Relaxed structures: Fd-3m Lu2Ti2O7(100) on Ibam Ba2ZnBi2(010)

1 cell of Lu2Ti2O7(100) on 1 of Ba2ZnBi2(010), with [01-1] along [001]; the film is strained by +4.0% and +1.0% in the plane and −1.4% along its normal. The learned potential PET-MAD placed the film on the substrate, for up to three pairs of terminations. DFT then relaxed up to 6 Å on each side of the interface, with the rest of the substrate held and the rest of the film rigid, and the same atoms of each slab alone.

The interface (16 Ba, 16 Bi, 16 Lu, 56 O, 16 Ti and 8 Zn atoms), relaxed in r2SCAN+rVV10:
128
Lattice="7.094 0 0 0 7.3039 0 0 0 61.44" pbc="T T F"
Ba 0.004 1.566 6.541
Ba 3.545 5.75 6.538
Bi 3.55 2.147 6.794
Bi 7.093 5.175 6.794
Zn 5.32 3.657 8.449
Zn 1.774 3.661 8.451
Bi 0.003 2.123 10.046
Bi 3.547 5.183 10.047
Ba 3.547 1.513 10.402
Ba 0 5.791 10.402
Ba 0 2.139 13.7
Ba 3.547 5.165 13.7
Bi 3.547 1.528 14.024
Bi 0 5.776 14.024
Zn 1.774 0 15.647
Zn 5.321 0 15.647
Bi 0 1.528 17.27
Bi 3.547 5.776 17.27
Ba 3.547 2.139 17.595
Ba 0 5.165 17.595
Ba 0 1.513 20.893
Ba 3.547 5.791 20.893
Bi 3.547 2.124 21.218
Bi 0 5.179 21.218
Zn 1.774 3.652 22.841
Zn 5.321 3.652 22.841
Bi 0 2.124 24.464
Bi 3.547 5.179 24.464
Ba 3.547 1.513 24.789
Ba 0 5.791 24.789
Ba 7.082 1.95 28.121
Ba 3.512 5.147 28.085
Bi 3.526 1.343 28.32
Bi 7.078 5.593 28.522
Zn 5.359 7.051 30.166
Zn 1.608 7.022 30.282
Ba 3.452 2.471 31.511
Bi 6.939 1.482 31.709
Bi 3.576 5.985 31.932
Ba 0.494 4.795 33.432
O 2.615 1.957 33.778
Ti 1.045 1.113 34.288
Lu 4.253 0.5 34.557
O 6.787 6.977 34.97
O 0.456 2.53 35.212
O 2.29 0.219 35.422
O 2.124 4.758 35.379
O 4.535 2.21 35.668
O 4.523 6.247 36.013
Lu 2.582 2.886 36.234
Ti 2.679 6.02 36.612
Ti 6.327 6.325 36.675
Lu 6.162 2.553 36.92
O 5.986 4.616 37.58
O 0.97 6.14 37.569
O 6.11 0.5 37.707
O 3.087 4.528 37.778
O 3.13 0.23 37.935
O 1.1 2.528 37.857
O 4.675 2.528 38.545
Lu 1.204 0.683 39.015
Ti 4.545 0.658 39.089
Lu 1.217 4.283 39.12
Ti 4.645 4.321 39.069
O 4.648 6.172 39.885
O 3.195 1.003 40.305
O 6.125 1.038 40.274
O 3.162 4.017 40.273
O 6.109 4.037 40.302
O 1.101 6.176 40.264
O 1.106 2.521 40.695
Ti 2.882 2.523 41.514
Ti 6.426 2.523 41.506
Lu 2.875 6.165 41.511
Lu 6.42 6.169 41.513
O 4.653 2.52 42.325
O 2.58 1.039 42.749
O 6.742 1.002 42.718
O 2.564 4.038 42.722
O 6.707 4.015 42.751
O 4.647 6.176 42.759
O 1.1 6.172 43.139
Ti 1.104 0.699 43.96
Lu 4.661 0.701 43.956
Ti 1.098 4.349 43.961
Lu 4.649 4.352 43.969
O 1.101 2.52 44.786
O 2.562 0.385 45.203
O 6.709 0.365 45.174
O 4.648 2.524 45.165
O 2.578 4.69 45.175
O 6.742 4.655 45.206
O 4.653 6.173 45.596
Lu 2.873 2.517 46.414
Lu 6.422 2.513 46.412
Ti 2.879 6.175 46.407
Ti 6.429 6.175 46.415
O 1.106 6.172 47.226
O 6.112 0.386 47.623
O 3.195 4.654 47.619
O 3.16 0.363 47.652
O 1.1 2.524 47.66
O 6.127 4.691 47.651
O 4.647 2.52 48.04
Lu 1.051 0.611 48.773
Ti 4.77 4.281 48.848
Ti 4.66 0.627 48.883
Lu 1.058 4.338 48.923
O 4.63 6.175 49.459
O 6.184 3.784 49.897
O 6.274 0.876 50.116
O 1.221 6.196 50.105
O 3.306 4.148 50.341
O 3.416 0.96 50.44
O 1.354 2.504 50.372
Lu 3.193 6.215 51.218
Ti 6.721 2.335 51.252
Ti 3.089 2.65 51.348
Lu 6.836 6.588 51.707
O 4.879 2.553 51.955
O 7.028 4.142 52.199
O 0.156 1.214 52.512
O 4.9 5.932 52.497
O 1.623 6.034 52.876
O 2.745 3.405 53.092
Lu 5.185 4.101 53.392
Ti 1.154 4.412 53.515
O 6.917 4.32 54.703

The strained slab of Fd-3m Lu2Ti2O7(100) alone (16 Lu, 56 O and 16 Ti atoms), relaxed in r2SCAN+rVV10:
88
Lattice="7.094 0 0 0 7.3039 0 0 0 34.56" pbc="T T F"
O 2.411 0.726 6.587
Ti 1.065 0.795 7.765
Lu 4.107 0.464 7.883
O 6.589 7.068 8.18
O 0.608 2.408 8.438
O 2.109 4.835 8.748
O 4.413 2.251 8.82
O 2.288 0.495 9.07
O 4.437 6.233 9.309
Lu 2.487 2.924 9.593
Ti 6.239 6.294 9.904
Ti 2.597 5.975 10.009
Lu 6.128 2.54 10.069
O 5.9 4.593 10.808
O 6.023 0.489 10.917
O 0.869 6.147 10.888
O 3.025 4.511 11.142
O 1.003 2.532 11.175
O 3.12 0.143 11.36
O 4.692 2.514 11.794
Lu 1.18 0.672 12.339
Ti 4.558 0.616 12.393
Ti 4.667 4.275 12.362
Lu 1.196 4.241 12.492
O 4.677 6.156 13.203
O 3.224 0.987 13.623
O 6.153 1.022 13.592
O 3.191 4.001 13.591
O 6.138 4.021 13.62
O 1.13 6.16 13.582
O 1.135 2.505 14.014
Ti 2.91 2.507 14.832
Ti 6.455 2.507 14.825
Lu 2.904 6.149 14.829
Lu 6.449 6.153 14.831
O 4.682 2.504 15.643
O 6.771 0.986 16.036
O 2.593 4.022 16.04
O 2.609 1.023 16.068
O 6.736 3.999 16.069
O 4.676 6.16 16.078
O 1.129 6.155 16.457
Ti 1.133 0.682 17.279
Lu 4.689 0.685 17.274
Ti 1.127 4.332 17.28
Lu 4.678 4.336 17.287
O 1.13 2.504 18.104
O 6.738 0.349 18.492
O 2.591 0.369 18.521
O 4.677 2.508 18.483
O 6.771 4.638 18.524
O 2.606 4.673 18.493
O 4.682 6.157 18.915
Lu 2.902 2.501 19.732
Lu 6.451 2.497 19.73
Ti 2.908 6.159 19.726
Ti 6.458 6.159 19.733
O 1.135 6.156 20.544
O 6.14 0.37 20.941
O 3.224 4.638 20.937
O 3.189 0.347 20.97
O 1.129 2.508 20.979
O 6.156 4.675 20.969
O 4.676 2.504 21.358
Lu 1.08 0.595 22.092
Ti 4.688 0.611 22.201
Lu 1.087 4.322 22.241
Ti 4.799 4.265 22.167
O 4.659 6.159 22.777
O 6.213 3.768 23.216
O 6.303 0.86 23.434
O 1.25 6.18 23.423
O 1.383 2.488 23.69
O 3.335 4.132 23.659
O 3.445 0.944 23.758
Lu 3.222 6.199 24.536
Ti 6.75 2.319 24.57
Ti 3.117 2.634 24.666
Lu 6.865 6.572 25.026
O 4.907 2.536 25.273
O 7.056 4.126 25.517
O 0.184 1.198 25.83
O 4.928 5.916 25.815
O 1.652 6.018 26.194
O 2.774 3.389 26.41
Lu 5.214 4.085 26.71
Ti 1.183 4.396 26.834
O 6.946 4.304 28.021

The interface (16 Ba, 16 Bi, 16 Lu, 56 O, 16 Ti and 8 Zn atoms), relaxed in r2SCAN+rVV10:
128
Lattice="7.094 0 0 0 7.3039 0 0 0 64" pbc="T T F"
Ba 0.004 1.566 7.554
Ba 3.545 5.75 7.551
Bi 3.55 2.147 7.807
Bi 7.093 5.175 7.807
Zn 1.774 3.661 9.464
Zn 5.32 3.657 9.462
Bi 0.003 2.123 11.059
Bi 3.547 5.183 11.06
Ba 3.547 1.513 11.415
Ba 0 5.791 11.415
Ba 0 2.139 14.713
Ba 3.547 5.165 14.713
Bi 3.547 1.528 15.037
Bi 0 5.776 15.037
Zn 1.774 0 16.66
Zn 5.321 0 16.66
Bi 0 1.528 18.283
Bi 3.547 5.776 18.283
Ba 3.547 2.139 18.608
Ba 0 5.165 18.608
Ba 0 1.513 21.906
Ba 3.547 5.791 21.906
Bi 3.547 2.124 22.231
Bi 0 5.179 22.231
Zn 1.774 3.652 23.854
Zn 5.321 3.652 23.854
Bi 0 2.124 25.477
Bi 3.547 5.179 25.477
Ba 3.547 1.513 25.802
Ba 0 5.791 25.802
Ba 3.495 5.168 29.137
Ba 7.046 2.068 29.166
Bi 3.515 1.468 29.353
Bi 7.02 5.697 29.521
Zn 1.685 7.228 31.109
Zn 5.264 7.223 31.17
Bi 7.087 1.376 32.772
Ba 3.49 2.354 32.768
Bi 3.423 5.963 32.77
Ba 6.871 5.004 33.356
O 5.159 3.399 34.691
O 2.329 3.176 35.011
Ti 3.944 3.068 35.933
Lu 0.665 2.285 36.072
O 2.71 1.598 36.865
O 5.385 1.889 36.864
O 3.968 4.437 37.15
O 0.47 4.042 37.221
O 0.467 0.922 37.814
Ti 5.771 1.06 38.403
Lu 5.822 4.495 38.412
Ti 2.264 0.995 38.474
Lu 2.173 4.535 38.456
O 4.026 0.88 39.273
O 2.021 6.543 39.314
O 6.003 6.543 39.265
O 6 2.55 39.486
O 2.026 2.552 39.469
O 4.013 4.555 39.687
O 0.451 4.559 40.038
Ti 0.446 6.339 40.723
Lu 4.04 6.399 40.705
Ti 0.459 2.741 40.824
Lu 4.01 2.808 40.83
O 0.454 0.932 41.551
O 4.002 0.936 41.931
O 1.931 3.102 41.94
O 6.062 6.081 41.939
O 6.096 3.067 41.971
O 1.916 6.101 41.968
O 4.006 4.585 42.362
Lu 2.226 0.93 43.179
Lu 5.775 0.926 43.177
Ti 2.233 4.587 43.173
Ti 5.782 4.587 43.18
O 0.459 4.584 43.991
O 0.453 0.936 44.426
O 2.549 3.066 44.385
O 5.481 3.103 44.416
O 2.514 6.08 44.417
O 5.465 6.102 44.388
O 4.001 0.932 44.806
Lu 0.467 2.765 45.622
Ti 4.005 2.763 45.627
Lu 0.455 6.417 45.635
Ti 3.998 6.413 45.628
O 4.001 4.584 46.452
O 2.515 2.429 46.84
O 0.455 4.588 46.832
O 5.478 6.754 46.841
O 5.463 2.449 46.869
O 2.549 6.719 46.872
O 0.459 0.933 47.263
Ti 2.235 0.935 48.081
Ti 5.78 0.935 48.074
Lu 2.228 4.577 48.078
Lu 5.773 4.582 48.08
O 4.006 0.932 48.892
O 6.061 2.428 49.318
O 1.918 2.45 49.289
O 4 4.588 49.327
O 6.096 6.718 49.285
O 1.934 6.755 49.317
O 0.454 4.584 49.706
Ti 0.46 6.335 50.391
Lu 4.007 6.456 50.445
Lu 4.014 2.775 50.626
Ti 0.452 2.622 50.659
O 0.45 0.891 51.191
O 3.997 0.885 51.644
O 1.932 6.139 51.722
O 6.065 6.14 51.703
O 1.928 2.934 52
O 6.069 2.938 51.996
O 4 4.492 52.131
Ti 2.185 4.774 52.905
Ti 5.812 4.783 52.897
Lu 2.237 0.822 52.982
Lu 5.75 0.809 52.988
O 0.447 4.632 53.742
O 0.45 0.66 54.103
O 5.277 5.944 54.127
O 2.73 5.902 54.155
O 3.989 1.078 54.324
Lu 0.443 6.413 55.45
Ti 3.992 6.901 55.509
O 2.389 6.874 56.375
O 5.593 6.858 56.382

The strained slab of Fd-3m Lu2Ti2O7(100) alone (16 Lu, 56 O and 16 Ti atoms), relaxed in r2SCAN+rVV10:
88
Lattice="7.094 0 0 0 7.3039 0 0 0 35.84" pbc="T T F"
O 5.149 2.808 7.173
O 1.979 2.819 7.521
Lu 7.077 2.579 8.21
Ti 3.663 2.741 8.18
O 3.02 1.049 9.144
O 3.632 4.264 9.347
O 0.215 4.188 9.527
O 5.222 2.266 9.565
O 0.354 1.058 9.921
Lu 5.463 4.281 10.528
Ti 2.171 0.92 10.636
Lu 1.969 4.519 10.685
Ti 5.733 1.082 10.811
O 1.852 6.561 11.559
O 5.986 6.57 11.646
O 3.948 0.888 11.664
O 1.905 2.518 11.691
O 5.986 2.521 11.915
O 3.867 4.548 11.966
O 0.457 4.545 12.471
Ti 0.397 6.287 12.983
Lu 4.033 6.384 13.014
Lu 3.898 2.744 13.076
Ti 0.448 2.699 13.156
O 0.445 0.918 13.875
O 3.992 0.922 14.255
O 1.922 3.088 14.264
O 6.086 3.053 14.295
O 1.907 6.087 14.292
O 6.053 6.067 14.263
O 3.997 4.571 14.686
Lu 2.217 0.915 15.503
Lu 5.766 0.911 15.501
Ti 2.223 4.573 15.497
Ti 5.773 4.573 15.504
O 0.45 4.57 16.315
O 0.444 0.922 16.75
O 2.539 3.052 16.709
O 5.471 3.089 16.74
O 2.504 6.065 16.741
O 5.456 6.088 16.712
O 3.991 0.918 17.13
Lu 0.458 2.751 17.946
Ti 3.995 2.748 17.951
Lu 0.446 6.402 17.959
Ti 3.989 6.399 17.952
O 3.992 4.57 18.776
O 2.506 2.415 19.164
O 5.454 2.435 19.193
O 0.445 4.574 19.156
O 2.539 6.705 19.196
O 5.469 6.74 19.165
O 0.45 0.919 19.587
Ti 2.226 0.921 20.405
Ti 5.77 0.921 20.398
Lu 2.219 4.563 20.402
Lu 5.764 4.567 20.404
O 3.997 0.918 21.216
O 1.909 2.436 21.613
O 6.051 2.413 21.642
O 1.924 6.741 21.641
O 6.086 6.704 21.61
O 3.991 4.574 21.651
O 0.444 4.57 22.03
Ti 0.45 6.321 22.715
Lu 3.997 6.441 22.769
Ti 0.443 2.607 22.983
Lu 4.005 2.761 22.95
O 0.441 0.877 23.515
O 3.988 0.871 23.968
O 1.923 6.125 24.046
O 6.056 6.126 24.028
O 1.918 2.92 24.324
O 6.059 2.924 24.32
O 3.991 4.478 24.455
Ti 2.176 4.76 25.229
Ti 5.803 4.769 25.221
Lu 2.228 0.808 25.306
Lu 5.74 0.795 25.312
O 0.438 4.618 26.066
O 0.44 0.646 26.427
O 2.721 5.888 26.479
O 5.268 5.93 26.451
O 3.979 1.063 26.648
Lu 0.434 6.399 27.774
Ti 3.983 6.886 27.833
O 5.584 6.844 28.706
O 2.379 6.86 28.699
